Relaxed surfaces of AuAgPt4 (C2/m)

Miller indices refer to the conventional cell with roughly a = 12.2 Å, b = 2.8 Å, c = 34.5 Å, beta = 103.3°. A slab's termination, or an adsorbate's site, needn't be the most stable one. Unless it was free, the lattice is the bulk crystal's, which may come from another functional.

A (001) slab (6 Ag, 6 Au and 24 Pt atoms), relaxed in RPBE:
36
Lattice="2.8569 0 0 -1.4285 6.1502 0 0 0 47.4995" pbc="T T F"
Au 0.001 1.892 7.35
Au 0.001 5.708 8.082
Au 1.43 3.547 9.254
Ag 0.002 1.144 10.248
Ag 0.002 5.019 11.317
Ag 1.431 2.658 12.239
Pt 0.002 0.375 13.287
Pt 0.001 4.293 14.179
Pt 1.43 2.052 15.071
Pt 1.43 5.945 16.026
Pt 0.001 3.66 16.924
Pt 1.429 1.397 17.845
Pt 1.429 5.275 18.748
Pt 0 3.006 19.656
Pt 1.428 0.737 20.573
Pt 1.428 4.62 21.475
Pt -0.001 2.355 22.385
Pt 1.428 0.088 23.296
Pt 1.429 3.972 24.203
Pt 0.001 1.705 25.114
Pt 0.001 5.59 26.024
Pt 1.429 3.323 26.927
Pt 0 1.054 27.843
Pt -0.001 4.936 28.751
Pt 1.428 2.663 29.654
Pt -0.001 0.4 30.576
Pt -0.002 4.266 31.474
Pt 1.427 2.009 32.429
Pt 1.427 5.917 33.32
Pt -0.002 3.685 34.212
Ag 1.426 1.403 35.261
Ag 1.426 5.191 36.182
Ag -0.002 2.916 37.252
Au 1.427 0.513 38.246
Au 1.427 4.502 39.417
Au -0.001 2.168 40.15

A (001) slab with C added as an adsorbate (12 Ag, 12 Au, 1 C and 48 Pt atoms), relaxed in RPBE with the first 64 atoms held:
73
Lattice="5.7139 0 0 -1.4285 6.1502 0 0 0 47.4995" pbc="T T F"
Au 0.001 1.892 6.1
Au 2.858 1.892 6.1
Au 0.001 5.708 6.832
Au 2.858 5.708 6.832
Au 1.43 3.547 8.004
Au 4.287 3.547 8.004
Ag 0.002 1.144 8.998
Ag 2.859 1.144 8.998
Ag 0.002 5.019 10.067
Ag 2.859 5.019 10.067
Ag 1.431 2.658 10.989
Ag 4.288 2.658 10.989
Pt 0.002 0.375 12.037
Pt 2.859 0.375 12.037
Pt 0.001 4.293 12.929
Pt 2.858 4.293 12.929
Pt 1.43 2.052 13.821
Pt 4.287 2.052 13.821
Pt 1.43 5.945 14.776
Pt 4.287 5.945 14.776
Pt 0.001 3.66 15.674
Pt 2.858 3.66 15.674
Pt 1.429 1.397 16.595
Pt 4.286 1.397 16.595
Pt 1.429 5.275 17.498
Pt 4.286 5.275 17.498
Pt 0 3.006 18.406
Pt 2.857 3.006 18.406
Pt 1.428 0.737 19.323
Pt 4.285 0.737 19.323
Pt 1.428 4.62 20.225
Pt 4.285 4.62 20.225
Pt -0.001 2.355 21.135
Pt 2.856 2.355 21.135
Pt 1.428 0.088 22.046
Pt 4.285 0.088 22.046
Pt 1.429 3.972 22.953
Pt 4.286 3.972 22.953
Pt 0.001 1.705 23.864
Pt 2.858 1.705 23.864
Pt 0.001 5.59 24.774
Pt 2.857 5.59 24.774
Pt 1.429 3.323 25.677
Pt 4.285 3.323 25.677
Pt 0 1.054 26.593
Pt 2.857 1.054 26.593
Pt -0.001 4.936 27.501
Pt 2.856 4.936 27.501
Pt 1.428 2.663 28.404
Pt 4.285 2.663 28.404
Pt -0.001 0.4 29.326
Pt 2.856 0.4 29.326
Pt -0.002 4.266 30.224
Pt 2.855 4.266 30.224
Pt 1.427 2.009 31.179
Pt 4.284 2.009 31.179
Pt 1.427 5.917 32.07
Pt 4.284 5.917 32.07
Pt -0.002 3.685 32.962
Pt 2.855 3.685 32.962
Ag 1.426 1.403 34.011
Ag 4.283 1.403 34.011
Ag 1.426 5.191 34.932
Ag 4.283 5.191 34.932
Ag 0.01 2.932 36.054
Ag 2.851 2.94 36.065
Au 1.428 0.538 36.905
Au 4.264 0.544 37.007
Au 4.333 4.523 38.061
Au 1.547 4.664 38.589
Au -0.331 2.152 39.116
Au 2.71 1.478 39.279
C 1.42 2.959 39.644

A (001) slab with C added as an adsorbate (12 Ag, 12 Au, 1 C and 48 Pt atoms), relaxed in RPBE with the first 64 atoms held:
73
Lattice="5.7139 0 0 -1.4285 6.1502 0 0 0 47.4995" pbc="T T F"
Au 0.001 1.892 6.1
Au 2.858 1.892 6.1
Au 0.001 5.708 6.832
Au 2.858 5.708 6.832
Au 1.43 3.547 8.004
Au 4.287 3.547 8.004
Ag 0.002 1.144 8.998
Ag 2.859 1.144 8.998
Ag 0.002 5.019 10.067
Ag 2.859 5.019 10.067
Ag 1.431 2.658 10.989
Ag 4.288 2.658 10.989
Pt 0.002 0.375 12.037
Pt 2.859 0.375 12.037
Pt 0.001 4.293 12.929
Pt 2.858 4.293 12.929
Pt 1.43 2.052 13.821
Pt 4.287 2.052 13.821
Pt 1.43 5.945 14.776
Pt 4.287 5.945 14.776
Pt 0.001 3.66 15.674
Pt 2.858 3.66 15.674
Pt 1.429 1.397 16.595
Pt 4.286 1.397 16.595
Pt 1.429 5.275 17.498
Pt 4.286 5.275 17.498
Pt 0 3.006 18.406
Pt 2.857 3.006 18.406
Pt 1.428 0.737 19.323
Pt 4.285 0.737 19.323
Pt 1.428 4.62 20.225
Pt 4.285 4.62 20.225
Pt -0.001 2.355 21.135
Pt 2.856 2.355 21.135
Pt 1.428 0.088 22.046
Pt 4.285 0.088 22.046
Pt 1.429 3.972 22.953
Pt 4.286 3.972 22.953
Pt 0.001 1.705 23.864
Pt 2.858 1.705 23.864
Pt 0.001 5.59 24.774
Pt 2.857 5.59 24.774
Pt 1.429 3.323 25.677
Pt 4.285 3.323 25.677
Pt 0 1.054 26.593
Pt 2.857 1.054 26.593
Pt -0.001 4.936 27.501
Pt 2.856 4.936 27.501
Pt 1.428 2.663 28.404
Pt 4.285 2.663 28.404
Pt -0.001 0.4 29.326
Pt 2.856 0.4 29.326
Pt -0.002 4.266 30.224
Pt 2.855 4.266 30.224
Pt 1.427 2.009 31.179
Pt 4.284 2.009 31.179
Pt 1.427 5.917 32.07
Pt 4.284 5.917 32.07
Pt -0.002 3.685 32.962
Pt 2.855 3.685 32.962
Ag 1.426 1.403 34.011
Ag 4.283 1.403 34.011
Ag 1.426 5.191 34.932
Ag 4.283 5.191 34.932
Ag -0.01 2.929 36.037
Ag 2.854 2.945 36.065
Au 1.474 0.504 36.986
Au 4.262 0.464 37.01
Au 1.357 4.455 38.21
C 0.044 0.366 38.509
Au 2.828 2.209 39.04
Au 4.193 4.597 39.088
Au -0.056 2.238 39.268

A (001) slab with CH3 added as an adsorbate (12 Ag, 12 Au, 1 C, 3 H and 48 Pt atoms), relaxed in RPBE with the first 64 atoms held:
76
Lattice="5.7139 0 0 -1.4285 6.1502 0 0 0 47.4995" pbc="T T F"
Au 0.001 1.892 6.1
Au 2.858 1.892 6.1
Au 0.001 5.708 6.832
Au 2.858 5.708 6.832
Au 1.43 3.547 8.004
Au 4.287 3.547 8.004
Ag 0.002 1.144 8.998
Ag 2.859 1.144 8.998
Ag 0.002 5.019 10.067
Ag 2.859 5.019 10.067
Ag 1.431 2.658 10.989
Ag 4.288 2.658 10.989
Pt 0.002 0.375 12.037
Pt 2.859 0.375 12.037
Pt 0.001 4.293 12.929
Pt 2.858 4.293 12.929
Pt 1.43 2.052 13.821
Pt 4.287 2.052 13.821
Pt 1.43 5.945 14.776
Pt 4.287 5.945 14.776
Pt 0.001 3.66 15.674
Pt 2.858 3.66 15.674
Pt 1.429 1.397 16.595
Pt 4.286 1.397 16.595
Pt 1.429 5.275 17.498
Pt 4.286 5.275 17.498
Pt 0 3.006 18.406
Pt 2.857 3.006 18.406
Pt 1.428 0.737 19.323
Pt 4.285 0.737 19.323
Pt 1.428 4.62 20.225
Pt 4.285 4.62 20.225
Pt -0.001 2.355 21.135
Pt 2.856 2.355 21.135
Pt 1.428 0.088 22.046
Pt 4.285 0.088 22.046
Pt 1.429 3.972 22.953
Pt 4.286 3.972 22.953
Pt 0.001 1.705 23.864
Pt 2.858 1.705 23.864
Pt 0.001 5.59 24.774
Pt 2.857 5.59 24.774
Pt 1.429 3.323 25.677
Pt 4.285 3.323 25.677
Pt 0 1.054 26.593
Pt 2.857 1.054 26.593
Pt -0.001 4.936 27.501
Pt 2.856 4.936 27.501
Pt 1.428 2.663 28.404
Pt 4.285 2.663 28.404
Pt -0.001 0.4 29.326
Pt 2.856 0.4 29.326
Pt -0.002 4.266 30.224
Pt 2.855 4.266 30.224
Pt 1.427 2.009 31.179
Pt 4.284 2.009 31.179
Pt 1.427 5.917 32.07
Pt 4.284 5.917 32.07
Pt -0.002 3.685 32.962
Pt 2.855 3.685 32.962
Ag 1.426 1.403 34.011
Ag 4.283 1.403 34.011
Ag 1.426 5.191 34.932
Ag 4.283 5.191 34.932
Ag 0.003 2.891 36.035
Ag 2.852 2.904 35.98
Au 1.414 0.552 37.019
Au 4.295 0.562 37.02
Au 4.296 4.466 38.049
Au 1.415 4.489 38.062
Au 2.848 2.204 38.881
Au -0.006 2.238 39.258
H 0.201 0.336 41.116
C 0.015 1.412 41.206
H 4.754 1.604 41.668
H 0.815 1.905 41.77

A (001) slab (12 Ag, 12 Au and 48 Pt atoms), relaxed in RPBE with the first 64 atoms held:
72
Lattice="5.7139 0 0 -1.4285 6.1502 0 0 0 47.4995" pbc="T T F"
Au 0.001 1.892 6.1
Au 2.858 1.892 6.1
Au 0.001 5.708 6.832
Au 2.858 5.708 6.832
Au 1.43 3.547 8.004
Au 4.287 3.547 8.004
Ag 0.002 1.144 8.998
Ag 2.859 1.144 8.998
Ag 0.002 5.019 10.067
Ag 2.859 5.019 10.067
Ag 1.431 2.658 10.989
Ag 4.288 2.658 10.989
Pt 0.002 0.375 12.037
Pt 2.859 0.375 12.037
Pt 0.001 4.293 12.929
Pt 2.858 4.293 12.929
Pt 1.43 2.052 13.821
Pt 4.287 2.052 13.821
Pt 1.43 5.945 14.776
Pt 4.287 5.945 14.776
Pt 0.001 3.66 15.674
Pt 2.858 3.66 15.674
Pt 1.429 1.397 16.595
Pt 4.286 1.397 16.595
Pt 1.429 5.275 17.498
Pt 4.286 5.275 17.498
Pt 0 3.006 18.406
Pt 2.857 3.006 18.406
Pt 1.428 0.737 19.323
Pt 4.285 0.737 19.323
Pt 1.428 4.62 20.225
Pt 4.285 4.62 20.225
Pt -0.001 2.355 21.135
Pt 2.856 2.355 21.135
Pt 1.428 0.088 22.046
Pt 4.285 0.088 22.046
Pt 1.429 3.972 22.953
Pt 4.286 3.972 22.953
Pt 0.001 1.705 23.864
Pt 2.858 1.705 23.864
Pt 0.001 5.59 24.774
Pt 2.857 5.59 24.774
Pt 1.429 3.323 25.677
Pt 4.285 3.323 25.677
Pt 0 1.054 26.593
Pt 2.857 1.054 26.593
Pt -0.001 4.936 27.501
Pt 2.856 4.936 27.501
Pt 1.428 2.663 28.404
Pt 4.285 2.663 28.404
Pt -0.001 0.4 29.326
Pt 2.856 0.4 29.326
Pt -0.002 4.266 30.224
Pt 2.855 4.266 30.224
Pt 1.427 2.009 31.179
Pt 4.284 2.009 31.179
Pt 1.427 5.917 32.07
Pt 4.284 5.917 32.07
Pt -0.002 3.685 32.962
Pt 2.855 3.685 32.962
Ag 1.426 1.403 34.011
Ag 4.283 1.403 34.011
Ag 1.426 5.191 34.932
Ag 4.283 5.191 34.932
Ag -0.002 2.92 35.996
Ag 2.855 2.919 35.998
Au 1.427 0.516 37.001
Au 4.283 0.516 37.001
Au 1.427 4.497 38.165
Au 4.284 4.497 38.165
Au -0.002 2.164 38.914
Au 2.855 2.166 38.918
